Relaxed crystal structures

Na5CuO2S (P4/mmm), relaxed in r2SCAN:
{"group": "P4/mmm", "cell": {"a": 4.52, "c": 8.096}, "sites": [["Na", "1a", 0, 0, 0], ["Na", "4i", 0, 0.5, 0.2398], ["Cu", "1b", 0, 0, 0.5], ["O", "2g", 0, 0, 0.2796], ["S", "1c", 0.5, 0.5, 0]]}

Cu2CdO2 (P41212), relaxed in r2SCAN:
{"group": "P4_12_12", "cell": {"a": 5.64, "c": 8.41}, "sites": [["Cd", "4a", 0.2518, 0.2518, 0], ["Cu", "8b", 0.4948, 0.2532, 0.3732], ["O", "8b", 0.2444, 0.1568, 0.2484]]}

BaCu4CdO4 (C2221), relaxed in r2SCAN:
{"group": "C222_1", "cell": {"a": 8.354, "b": 8.416, "c": 8.885}, "sites": [["Cd", "4a", 0.2979, 0, 0], ["Ba", "4b", 0, 0.7842, 0.25], ["Cu", "8c", 0.3766, 0.8978, 0.3587], ["Cu", "8c", 0.1255, 0.1548, 0.352], ["O", "8c", 0.2326, 1.0065, 0.2389], ["O", "8c", 0.4734, 0.2028, 0.9751]]}

BaPbCu4O4 (P2/c), relaxed in r2SCAN:
{"group": "P2/c", "cell": {"a": 9.345, "b": 8.441, "c": 6.219, "beta": 139.05}, "sites": [["Pb", "2e", 0, 0.8852, 0.25], ["Ba", "2f", 0.5, 0.3651, 0.25], ["Cu", "2c", 0, 0.5, 0], ["Cu", "2d", 0.5, 0, 0], ["Cu", "4g", 0.2379, 0.7545, 0.9858], ["O", "4g", 0.2216, 0.9223, 0.1587], ["O", "4g", 0.7336, 0.4068, 0.1715]]}
